Relaxed structures: Fddd RuGa2(111) on P31c Si3N4(10-10)

4 cells of RuGa2(111) on 2 of Si3N4(10-10), with [1-21] along [1-213]; the film is strained by +0.6% and −4.2% in the plane and +1.3% along its normal. The learned potential PET-MAD placed the film on the substrate, for up to three pairs of terminations. DFT then relaxed up to 6 Å on each side of the interface, with the rest of the substrate held and the rest of the film rigid, and the same atoms of each slab alone.

The interface (96 Ga, 96 N, 48 Ru and 72 Si atoms), relaxed in r2SCAN+rVV10:
312
Lattice="5.6136 7.7442 0 -5.6136 7.7442 0 0 0 56" pbc="T T F"
Si -0.043 0.753 6.848
Si -0.043 8.497 6.848
N -4.016 8.797 6.99
N 1.598 8.797 6.99
N 2.188 3.832 7.125
N 2.188 11.576 7.125
N 0.08 6.882 7.34
N -1.338 9.376 7.32
N 4.275 9.376 7.32
N 0.08 14.626 7.34
Si -2.974 10.081 7.472
Si 2.639 10.081 7.472
N -2.663 6.314 7.697
N 2.951 6.314 7.697
Si -3.933 7.311 7.951
Si 1.681 7.311 7.951
Si -2.955 4.718 8.44
Si 2.658 4.718 8.44
Si -1.159 6.425 8.459
Si 4.455 6.425 8.459
N -1.267 4.861 9.136
Si -1.208 9.325 9.139
Si 4.406 9.325 9.139
N -1.267 12.605 9.136
N -2.721 10.049 9.289
N 2.893 10.049 9.289
N 0.167 2.43 9.627
N -4.028 7.73 9.62
N -1.152 7.704 9.634
N 1.585 7.73 9.62
N 4.462 7.704 9.634
N 0.167 10.174 9.627
N 1.467 4.974 9.754
N 1.467 12.718 9.754
Si -0.031 4.106 10.065
Si -0.031 11.85 10.065
Si -4.014 9.356 10.151
Si 1.6 9.355 10.151
Si -3.997 6.413 10.704
Si 1.617 6.413 10.704
Si -1.172 7.4 11.306
Si 4.442 7.4 11.306
N -2.595 6.502 11.702
N 0.223 6.506 11.725
N 3.018 6.502 11.702
N 0.223 14.25 11.725
N -0.316 3.872 11.797
N -0.316 11.616 11.797
N -4.083 9.431 11.873
N 1.53 9.431 11.873
N -1.277 8.902 12.178
N 4.337 8.902 12.178
Si -0.001 2.301 12.448
Si -0.001 10.045 12.448
Si -0.001 5.221 12.832
Si -0.001 12.966 12.832
Si -2.808 9.093 12.998
Si 2.806 9.093 12.998
Si -2.808 6.173 13.382
Si 2.806 6.173 13.382
N 1.53 5.03 13.652
N 1.53 12.774 13.652
N -1.277 5.559 13.957
N -3.123 7.744 14.033
N 2.491 7.744 14.033
N -1.277 13.303 13.957
N 0.218 2.664 14.135
N 0.218 10.409 14.135
N -2.589 10.372 14.155
N 3.025 10.372 14.155
Si 1.64 3.558 14.569
Si 1.64 11.303 14.569
Si -1.166 2.557 15.147
Si -1.166 10.301 15.147
Si -1.166 5.501 15.69
Si -2.808 7.966 15.719
Si 2.806 7.966 15.719
Si -1.166 13.245 15.69
N -1.277 8.772 15.963
N 4.337 8.772 15.963
N -2.589 6.324 16.247
N 3.025 6.324 16.247
N -1.163 3.872 16.268
N 1.644 3.872 16.268
N 0.218 6.324 16.289
N -1.163 11.616 16.268
N 1.644 11.616 16.268
N 0.218 14.068 16.289
N -4.083 8.772 16.573
N 1.53 8.772 16.573
Si -0.001 0.222 16.818
Si -3.973 5.501 16.846
Si 1.64 5.501 16.846
Si -0.001 7.966 16.818
Si 1.64 2.557 17.39
Si 1.64 10.301 17.39
Si -1.166 3.558 17.968
Si -1.166 11.303 17.968
N 0.218 2.628 18.381
N -2.589 10.409 18.402
N 0.218 10.372 18.381
N 3.024 10.409 18.402
N -0.316 7.744 18.504
N 5.298 7.744 18.504
N 1.53 5.559 18.579
N 1.53 13.303 18.579
N -1.277 5.03 18.884
N -1.277 12.774 18.884
Si -0.001 6.173 19.155
Si -0.001 13.917 19.155
Si -0.001 1.349 19.539
Si -0.001 9.093 19.539
Si -2.808 5.221 19.704
Si 2.806 5.221 19.704
Si -2.808 10.045 20.088
Si 2.806 10.045 20.088
N -4.083 8.902 20.359
N 1.53 8.902 20.359
N 4.323 9.417 20.646
N -1.261 9.456 20.667
N 2.516 3.881 20.759
N -2.576 6.516 20.835
N 0.229 6.533 20.84
N 2.488 11.622 20.758
N 0.229 14.251 20.836
N 3.037 6.489 20.873
Si -3.968 7.418 21.252
Si 1.65 7.426 21.286
Si -1.165 6.463 21.841
Si 4.467 6.413 21.857
Si -1.173 1.639 22.37
Si -1.132 9.425 22.403
Si -2.821 4.109 22.455
Si 2.838 4.122 22.452
N -1.289 4.944 22.669
N 0.233 2.497 22.849
N -1.256 12.681 22.786
N -3.971 7.737 22.927
N 4.469 7.749 22.939
N -2.571 10.216 22.945
N 1.652 7.733 22.987
N -1.135 7.789 22.951
N 3.027 10.2 22.966
N 0.23 10.242 23.083
N 1.563 4.916 23.328
Si -3.993 9.388 23.419
N 1.565 12.652 23.407
Si 0.011 4.112 23.463
Si 1.645 9.361 23.567
Si 0.001 11.872 23.733
Si -3.962 6.476 24.148
Si 1.622 6.439 24.171
Si 4.5 7.378 24.612
Si -1.13 7.479 24.648
N -0.401 3.813 25.089
N 0.193 6.542 25.105
N -4.161 9.427 25.136
N 0.27 14.345 25.142
N 2.971 6.761 25.239
N -2.672 6.913 25.199
N 1.575 9.287 25.33
N -0.302 11.581 25.405
N 4.333 8.857 25.528
N -1.266 8.916 25.639
Si -0.069 2.295 25.731
Si 0.134 10.045 26.03
Si -3.104 8.459 26.067
Si 2.805 8.304 26.161
Ga -0.337 5.197 26.328
Ga 0.331 14.592 27.066
Ga -0.775 12.187 27.233
Ga 2.523 10.979 27.466
Ga -1.282 8.699 27.612
Ru 3.329 6.536 27.864
Ga 0.131 2.171 28.143
Ga -2.693 6.042 28.055
Ga 1.41 8.081 28.333
Ru -1.043 4.301 28.427
Ru -3.679 8.228 28.391
Ru 0.383 10.29 28.474
Ga 0.949 5.759 28.93
Ru 0.415 13.322 29.276
Ru 1.694 3.529 29.506
Ru -0.887 7.46 29.55
Ga 5.047 7.841 29.474
Ru 3.211 9.491 29.459
Ga -1.862 9.983 29.676
Ga 2.33 11.84 29.824
Ga 3.612 5.046 30.055
Ga -3.287 6.98 30.61
Ga -0.523 3.094 30.671
Ga 0.883 9.013 30.708
Ga -1.196 5.514 30.977
Ga 2.816 7.435 30.977
Ga -4.179 9.298 30.973
Ga -0.03 11.412 30.969
Ga 1.45 4.794 31.735
Ga -0.102 14.338 31.759
Ga -1.438 8.572 31.867
Ga 2.797 10.497 31.914
Ru 4.695 8.908 32.197
Ru -2.318 10.897 32.156
Ru 1.86 12.822 32.174
Ru 0.493 7.026 32.255
Ru -0.921 4.253 33.12
Ru 3.289 6.189 33.12
Ru -3.728 8.125 33.12
Ru 0.482 10.061 33.12
Ga 0.984 2.69 33.414
Ga -1.823 6.562 33.414
Ga 2.387 8.498 33.414
Ga -0.42 12.37 33.414
Ga 0.939 5.728 34.336
Ga 5.15 7.664 34.336
Ga -1.867 9.6 34.336
Ga 2.343 11.536 34.336
Ga -1.315 2.272 34.691
Ga 2.895 4.208 34.691
Ga -4.122 6.144 34.691
Ga 0.088 8.08 34.691
Ga -1.358 5.308 35.611
Ga 2.852 7.244 35.611
Ga -4.165 9.18 35.611
Ga 0.046 11.116 35.611
Ru 0.546 3.745 35.908
Ru -2.261 7.617 35.908
Ru 1.949 9.553 35.908
Ru -0.858 13.425 35.908
Ru 0.544 6.801 36.859
Ru 4.755 8.737 36.859
Ru -2.262 10.673 36.859
Ru 1.948 12.609 36.859
Ga -1.76 3.302 37.154
Ga 2.45 5.238 37.154
Ga -4.567 7.174 37.154
Ga -0.357 9.11 37.154
Ga 1.002 2.468 38.076
Ga -1.805 6.34 38.076
Ga 2.405 8.276 38.076
Ga -0.401 12.148 38.076
Ga 0.15 4.82 38.43
Ga 4.361 6.756 38.43
Ga -2.656 8.692 38.43
Ga 1.554 10.628 38.43
Ga -1.295 2.048 39.351
Ga -4.102 5.92 39.351
Ga 0.108 7.856 39.351
Ga -2.699 11.728 39.351
Ru -2.198 4.357 39.647
Ru 2.012 6.293 39.647
Ru -5.005 8.229 39.647
Ru -0.795 10.165 39.647
Ru 0.607 3.541 40.599
Ru -2.2 7.413 40.599
Ru 2.01 9.349 40.599
Ru -0.796 13.221 40.599
Ga -0.294 5.85 40.893
Ga 3.916 7.786 40.893
Ga -3.101 9.722 40.893
Ga 1.109 11.658 40.893
Ga -1.742 3.08 41.815
Ga 2.468 5.016 41.815
Ga -4.549 6.952 41.815
Ga -0.339 8.888 41.815
Ga 0.213 1.56 42.17
Ga -2.594 5.432 42.17
Ga 1.617 7.368 42.17
Ga -1.19 11.24 42.17
Ga 0.171 4.596 43.09
Ga 4.381 6.532 43.09
Ga -2.636 8.468 43.09
Ga 1.574 10.404 43.09
Ru 2.075 3.033 43.387
Ru -0.732 6.905 43.387
Ru 3.478 8.841 43.387
Ru 0.671 12.713 43.387
Ru -2.154 4.153 44.298
Ru 2.056 6.089 44.298
Ru -4.96 8.025 44.298
Ru -0.75 9.961 44.298
Ga -0.242 2.599 44.642
Ga -3.049 6.471 44.642
Ga 1.161 8.407 44.642
Ga -1.646 12.279 44.642
Ga -0.319 5.635 45.546
Ga 3.891 7.571 45.546
Ga -3.126 9.507 45.546
Ga 1.084 11.443 45.546
Ga 1.65 4.138 45.947
Ga -1.157 8.01 45.947
Ga 3.053 9.946 45.947
Ga 0.247 13.819 45.947
Ga 0.198 1.246 46.781
Ga -2.608 5.118 46.781
Ga 1.602 7.054 46.781
Ga -1.205 10.926 46.781
Ru -0.673 3.626 47.006
Ru 3.537 5.562 47.006
Ru -3.48 7.498 47.006
Ru 0.73 9.434 47.006
Ru -0.694 6.765 48.083
Ru 3.516 8.701 48.083
Ru -3.501 10.637 48.083
Ru 0.71 12.573 48.083
Ga 0.946 4.989 48.57
Ga -1.861 8.862 48.57
Ga 2.349 10.798 48.57
Ga -0.458 14.67 48.57
Ga -0.078 2.125 49.119
Ga -2.885 5.997 49.119
Ga 1.325 7.933 49.119
Ga -1.482 11.805 49.119

The strained slab of Fddd RuGa2(111) alone (96 Ga and 48 Ru atoms), relaxed in r2SCAN+rVV10:
144
Lattice="5.6136 7.7442 0 -5.6136 7.7442 0 0 0 35.84" pbc="T T F"
Ga 1.305 5.273 7.046
Ga -1.502 9.145 7.047
Ga 2.708 11.081 7.047
Ga -0.099 14.953 7.047
Ga 0.251 2.433 7.576
Ga -2.556 6.305 7.577
Ga 1.653 8.24 7.578
Ga -1.153 12.113 7.577
Ru -0.906 4.54 8.072
Ru 3.304 6.476 8.073
Ru -3.713 8.412 8.072
Ru 0.498 10.348 8.073
Ru 1.859 3.797 9.139
Ru -0.948 7.67 9.139
Ru 3.262 9.605 9.139
Ru 0.455 13.478 9.139
Ga 1.018 6.206 9.375
Ga 5.228 8.143 9.375
Ga -1.789 10.079 9.375
Ga 2.421 12.015 9.375
Ga -0.442 3.263 10.216
Ga 3.768 5.199 10.216
Ga -3.249 7.135 10.216
Ga 0.961 9.071 10.216
Ga -1.255 5.657 10.631
Ga 2.955 7.593 10.631
Ga -4.062 9.529 10.631
Ga 0.148 11.465 10.631
Ga 1.462 4.823 11.52
Ga -1.345 8.695 11.52
Ga 2.865 10.631 11.52
Ga 0.059 14.503 11.52
Ru -0.824 1.337 11.857
Ru -3.63 5.209 11.857
Ru 0.58 7.145 11.857
Ru -2.227 11.017 11.857
Ru -0.83 4.384 12.788
Ru 3.38 6.32 12.788
Ru -3.637 8.256 12.788
Ru 0.574 10.192 12.788
Ga 1.075 2.821 13.082
Ga -1.731 6.693 13.082
Ga 2.479 8.629 13.082
Ga -0.328 12.501 13.082
Ga 1.031 5.859 14.004
Ga 5.241 7.795 14.004
Ga -1.776 9.731 14.004
Ga 2.434 11.667 14.004
Ga -1.224 2.403 14.359
Ga 2.986 4.339 14.359
Ga -4.031 6.275 14.359
Ga 0.18 8.211 14.359
Ga -1.266 5.439 15.279
Ga 2.944 7.375 15.279
Ga -4.073 9.312 15.279
Ga 0.137 11.248 15.279
Ru 0.637 3.876 15.576
Ru -2.169 7.748 15.576
Ru 2.041 9.684 15.576
Ru -0.766 13.556 15.576
Ru -0.767 1.124 16.527
Ru -3.574 4.996 16.527
Ru 0.636 6.932 16.527
Ru -2.171 10.804 16.527
Ga -1.669 3.433 16.822
Ga 2.541 5.369 16.822
Ga -4.476 7.305 16.822
Ga -0.265 9.241 16.822
Ga 1.094 2.599 17.744
Ga -1.713 6.471 17.744
Ga 2.497 8.407 17.744
Ga -0.31 12.279 17.744
Ga 0.242 4.951 18.098
Ga 4.452 6.887 18.098
Ga -2.565 8.823 18.098
Ga 1.645 10.759 18.098
Ga -1.204 2.179 19.019
Ga -4.01 6.051 19.019
Ga 0.2 7.987 19.019
Ga -2.607 11.86 19.019
Ru -2.107 4.488 19.315
Ru 2.104 6.424 19.315
Ru -4.913 8.36 19.315
Ru -0.703 10.296 19.315
Ru 0.699 3.672 20.266
Ru -2.108 7.544 20.266
Ru 2.102 9.48 20.266
Ru -0.705 13.352 20.266
Ga -0.203 5.981 20.561
Ga 4.007 7.917 20.561
Ga -3.01 9.853 20.561
Ga 1.201 11.789 20.561
Ga -1.651 3.211 21.483
Ga 2.56 5.147 21.483
Ga -4.457 7.083 21.483
Ga -0.247 9.019 21.483
Ga 0.305 1.691 21.838
Ga -2.502 5.563 21.838
Ga 1.708 7.499 21.838
Ga -1.099 11.371 21.838
Ga 0.262 4.727 22.758
Ga 4.473 6.663 22.758
Ga -2.544 8.599 22.758
Ga 1.666 10.535 22.758
Ru 2.166 3.164 23.055
Ru -0.641 7.036 23.055
Ru 3.57 8.972 23.055
Ru 0.763 12.844 23.055
Ru -2.062 4.284 23.966
Ru 2.148 6.22 23.966
Ru -4.869 8.156 23.966
Ru -0.659 10.092 23.966
Ga -0.151 2.73 24.31
Ga -2.958 6.602 24.31
Ga 1.252 8.538 24.31
Ga -1.554 12.411 24.31
Ga -0.228 5.766 25.214
Ga 3.983 7.702 25.214
Ga -3.034 9.638 25.214
Ga 1.176 11.574 25.214
Ga 1.742 4.269 25.615
Ga -1.065 8.141 25.615
Ga 3.145 10.078 25.615
Ga 0.338 13.95 25.615
Ga 0.29 1.377 26.449
Ga -2.517 5.249 26.449
Ga 1.693 7.185 26.449
Ga -1.113 11.057 26.449
Ru -0.582 3.757 26.674
Ru 3.629 5.693 26.674
Ru -3.388 7.629 26.674
Ru 0.822 9.565 26.674
Ru -0.602 6.896 27.751
Ru 3.608 8.832 27.751
Ru -3.409 10.768 27.751
Ru 0.801 12.704 27.751
Ga 1.037 5.121 28.238
Ga -1.77 8.993 28.238
Ga 2.441 10.929 28.238
Ga -0.366 14.801 28.238
Ga 0.013 2.256 28.787
Ga -2.794 6.128 28.787
Ga 1.417 8.064 28.787
Ga -1.39 11.936 28.787

The interface (96 Ga, 96 N, 48 Ru and 72 Si atoms), relaxed in r2SCAN+rVV10:
312
Lattice="5.6136 7.7442 0 -5.6136 7.7442 0 0 0 56" pbc="T T F"
N 0.843 6.242 6.574
N 0.843 13.987 6.574
N -4.096 9.035 6.757
N 1.518 9.035 6.757
N -2.829 3.973 7.155
N 2.784 3.973 7.155
Si -4.936 7.752 7.265
Si 0.678 7.752 7.265
Si -3.775 5.329 7.457
Si 1.839 5.329 7.457
Si 1.753 2.566 7.766
Si 1.753 10.31 7.766
Si -1.454 3.574 8.424
Si -1.454 11.318 8.424
N 0.137 2.799 8.662
N 0.137 10.543 8.662
N -0.168 7.744 8.807
N 5.445 7.744 8.807
N -2.599 10.151 8.964
N 3.015 10.151 8.964
N 1.544 5.553 9.13
N 1.544 13.297 9.13
N -1.34 5.07 9.329
N -1.34 12.814 9.329
Si -0.017 6.179 9.584
Si -0.017 13.924 9.584
Si -0.034 1.431 9.852
Si -0.034 9.175 9.852
Si -2.817 5.232 10.247
Si 2.796 5.232 10.247
Si -2.828 9.982 10.614
Si 2.785 9.982 10.614
N -4.171 8.925 10.826
N 1.443 8.925 10.826
N -1.266 9.395 11.113
N 4.348 9.395 11.113
N 2.494 3.848 11.218
N 2.494 11.592 11.218
N 0.181 6.541 11.272
N 0.181 14.285 11.272
N -2.62 6.516 11.367
N 2.994 6.516 11.367
Si -4.027 7.454 11.728
Si 1.587 7.454 11.728
Si -1.166 6.429 12.314
Si 4.447 6.429 12.314
Si -1.166 1.629 12.857
Si -2.808 4.094 12.886
Si 2.806 4.094 12.886
Si -1.166 9.373 12.857
N -1.277 4.9 13.13
N -1.277 12.644 13.13
N -3.97 7.744 13.435
N -1.163 7.744 13.435
N 1.644 7.744 13.435
N 4.45 7.744 13.435
N -2.589 10.196 13.414
N 3.024 10.196 13.414
N 0.218 2.452 13.456
N 0.218 10.196 13.456
N 1.53 4.9 13.74
N 1.53 12.644 13.74
Si -0.001 4.094 13.985
Si -3.973 9.373 14.013
Si 1.64 9.373 14.013
Si -0.001 11.838 13.985
Si -3.973 6.429 14.557
Si 1.64 6.429 14.557
Si -1.166 7.431 15.135
Si 4.447 7.431 15.135
N 0.218 6.5 15.548
N 0.218 14.244 15.548
N -2.589 6.536 15.569
N 3.024 6.536 15.569
N -0.316 3.872 15.671
N -4.083 9.431 15.746
N 1.53 9.431 15.746
N -0.316 11.616 15.671
N -1.277 8.902 16.051
N 4.337 8.902 16.051
Si -0.001 2.301 16.322
Si -0.001 10.045 16.322
Si -0.001 5.221 16.706
Si -0.001 12.966 16.706
Si -2.808 9.093 16.871
Si 2.806 9.093 16.871
Si -2.808 6.173 17.255
Si 2.806 6.173 17.255
N 1.53 5.03 17.526
N 1.53 12.774 17.526
N -1.277 5.559 17.831
N -1.277 13.303 17.831
N -3.123 7.744 17.906
N 2.491 7.744 17.906
N 0.218 2.664 18.008
N -2.589 10.372 18.029
N 0.218 10.409 18.008
N 3.025 10.372 18.029
Si 1.64 3.558 18.442
Si 1.64 11.303 18.442
Si -1.166 2.557 19.02
Si -1.166 10.301 19.02
Si -1.166 5.501 19.564
Si -2.808 7.966 19.592
Si 2.806 7.966 19.592
Si -1.166 13.245 19.564
N -1.277 8.772 19.837
N 4.337 8.772 19.837
N -1.163 3.872 20.142
N 1.644 3.872 20.142
N -2.589 6.324 20.121
N 3.025 6.324 20.121
N -1.163 11.616 20.142
N 1.644 11.616 20.142
N 0.218 6.324 20.163
N 0.218 14.068 20.163
N -4.083 8.772 20.447
N 1.53 8.772 20.447
Si -0.001 0.222 20.691
Si -3.973 5.501 20.72
Si 1.64 5.501 20.72
Si -0.001 7.966 20.691
Si 1.646 2.564 21.272
Si 1.634 10.3 21.252
Si -1.178 3.559 21.835
Si -1.156 11.307 21.847
N 0.211 2.643 22.227
N 0.215 10.352 22.243
N 3.011 10.412 22.266
N -2.601 10.462 22.328
N -0.302 7.726 22.385
N 5.293 7.765 22.381
N 1.512 13.303 22.428
N 1.525 5.504 22.473
N -1.294 5.01 22.77
N -1.265 12.767 22.769
Si -0.002 6.147 23.045
Si 0 13.931 23.014
Si -0.002 1.395 23.391
Si 0.006 9.081 23.414
Si -2.839 5.236 23.555
Si 2.818 5.186 23.608
Si 2.765 10.06 23.942
Si -2.761 10.073 24.024
N 1.535 8.879 24.238
N -4.085 8.971 24.198
N -1.267 1.831 24.506
N -2.585 6.558 24.621
N -1.219 9.453 24.578
N 2.349 11.624 24.578
N 0.217 6.486 24.741
N 3.048 6.525 24.652
N 0.257 14.296 24.69
N 2.615 3.884 24.796
Si -3.941 7.493 25.116
Si 1.648 7.398 25.188
Si 4.452 6.505 25.645
Si -1.225 6.436 25.696
Si -1.207 1.691 26.229
Si -0.877 9.313 26.329
Si 2.65 11.79 26.262
N -1.522 4.985 26.541
Si -2.48 11.756 26.485
N -1.125 12.821 26.64
N 4.419 7.835 26.657
N -1.291 7.697 26.839
N 3.087 10.282 26.912
N -2.212 10.171 27.074
Ga -3.446 8.525 27.244
Ga -0.606 3.547 27.613
Ga 1.984 7.297 27.571
Ga 0.554 12.769 27.62
Ga 0.558 9.607 28.196
Ga -2.171 5.654 28.498
Ga 4.632 7.653 28.547
Ga 1.674 3.869 28.655
Ru 3.504 5.446 28.726
Ru 2.225 11.271 28.78
Ru -0.603 7.455 28.861
Ru 0.684 1.677 28.972
Ru -2.012 10.161 29.47
Ru 2.121 8.212 29.836
Ru 0.742 13.979 29.761
Ru -0.619 4.319 29.927
Ga -2.974 7.845 29.852
Ga -0.081 11.601 29.931
Ga 1.226 5.941 29.977
Ga 4.031 9.745 29.974
Ga -0.202 8.767 30.885
Ga -2.968 4.808 30.981
Ga 3.986 6.728 30.958
Ga 1.236 2.852 31.069
Ga -2.403 12.109 31.241
Ga -1.022 6.388 31.316
Ga -5.238 8.243 31.316
Ga 1.809 10.194 31.341
Ga -1.092 3.258 32.24
Ga 1.702 7.142 32.233
Ga -2.47 9.052 32.199
Ga 0.3 12.96 32.18
Ru -3.386 6.779 32.511
Ru 3.633 8.691 32.547
Ru -0.59 10.655 32.487
Ru 0.846 4.834 32.557
Ru 0.822 1.78 33.476
Ru 3.628 5.652 33.476
Ru -0.582 7.588 33.476
Ru 2.225 11.46 33.476
Ga -1.483 5.279 33.77
Ga 1.323 9.151 33.77
Ga -2.887 11.087 33.77
Ga -0.08 14.959 33.77
Ga -1.528 2.241 34.692
Ga 1.279 6.113 34.692
Ga -2.931 8.049 34.692
Ga -0.124 11.921 34.692
Ga 0.427 3.761 35.047
Ga -3.783 5.697 35.047
Ga 3.234 7.633 35.047
Ga -0.976 9.569 35.047
Ga 0.385 0.724 35.968
Ga 3.192 4.597 35.968
Ga -1.018 6.533 35.968
Ga 1.789 10.405 35.968
Ru -1.921 4.224 36.264
Ru 0.885 8.096 36.264
Ru -3.325 10.032 36.264
Ru -0.518 13.904 36.264
Ru 0.884 5.04 37.215
Ru -3.326 6.976 37.215
Ru 3.691 8.912 37.215
Ru -0.519 10.848 37.215
Ga -0.017 2.731 37.51
Ga 2.789 6.603 37.51
Ga -1.421 8.539 37.51
Ga 1.386 12.411 37.51
Ga -1.465 5.501 38.432
Ga 1.342 9.373 38.432
Ga -2.869 11.309 38.432
Ga -0.062 15.181 38.432
Ga 0.49 7.021 38.786
Ga -3.72 8.957 38.786
Ga 3.297 10.893 38.786
Ga -0.913 12.829 38.786
Ga 0.448 3.985 39.707
Ga -3.762 5.921 39.707
Ga 3.255 7.857 39.707
Ga -0.956 9.793 39.707
Ru -0.455 1.676 40.003
Ru 2.351 5.548 40.003
Ru -1.859 7.484 40.003
Ru 0.948 11.356 40.003
Ru -1.86 4.428 40.954
Ru 0.947 8.3 40.954
Ru -3.264 10.236 40.954
Ru -0.457 14.109 40.954
Ga 0.045 5.991 41.249
Ga -4.165 7.927 41.249
Ga 2.852 9.863 41.249
Ga -1.358 11.799 41.249
Ga 0.001 2.953 42.171
Ga 2.808 6.825 42.171
Ga -1.403 8.761 42.171
Ga 1.404 12.633 42.171
Ga 1.956 4.473 42.526
Ga -2.254 6.409 42.526
Ga 4.763 8.345 42.526
Ga 0.553 10.281 42.526
Ga -2.296 3.373 43.446
Ga 0.51 7.245 43.446
Ga -3.7 9.181 43.446
Ga -0.893 13.053 43.446
Ru -0.393 4.936 43.743
Ru -4.603 6.872 43.743
Ru 2.414 8.808 43.743
Ru -1.796 10.744 43.743
Ru -0.411 1.88 44.654
Ru 2.396 5.752 44.654
Ru -1.814 7.688 44.654
Ru 0.993 11.56 44.654
Ga 1.5 3.433 44.998
Ga -2.71 5.37 44.998
Ga 4.307 7.306 44.998
Ga 0.097 9.242 44.998
Ga 0.02 6.206 45.902
Ga -4.19 8.142 45.902
Ga 2.827 10.078 45.902
Ga -1.383 12.014 45.902
Ga -0.817 3.83 46.303
Ga 1.989 7.703 46.303
Ga -2.221 9.639 46.303
Ga 0.586 13.511 46.303
Ga 1.941 4.787 47.137
Ga -2.269 6.723 47.137
Ga 4.748 8.659 47.137
Ga 0.538 10.595 47.137
Ru 1.07 2.407 47.362
Ru -3.14 4.343 47.362
Ru 3.877 6.279 47.362
Ru -0.334 8.215 47.362
Ru -0.354 5.076 48.439
Ru -4.564 7.012 48.439
Ru 2.453 8.948 48.439
Ru -1.758 10.884 48.439
Ga -1.522 2.979 48.926
Ga 1.285 6.851 48.926
Ga -2.925 8.787 48.926
Ga -0.118 12.66 48.926
Ga 1.665 3.908 49.475
Ga -2.546 5.844 49.475
Ga 4.471 7.78 49.475
Ga 0.261 9.716 49.475
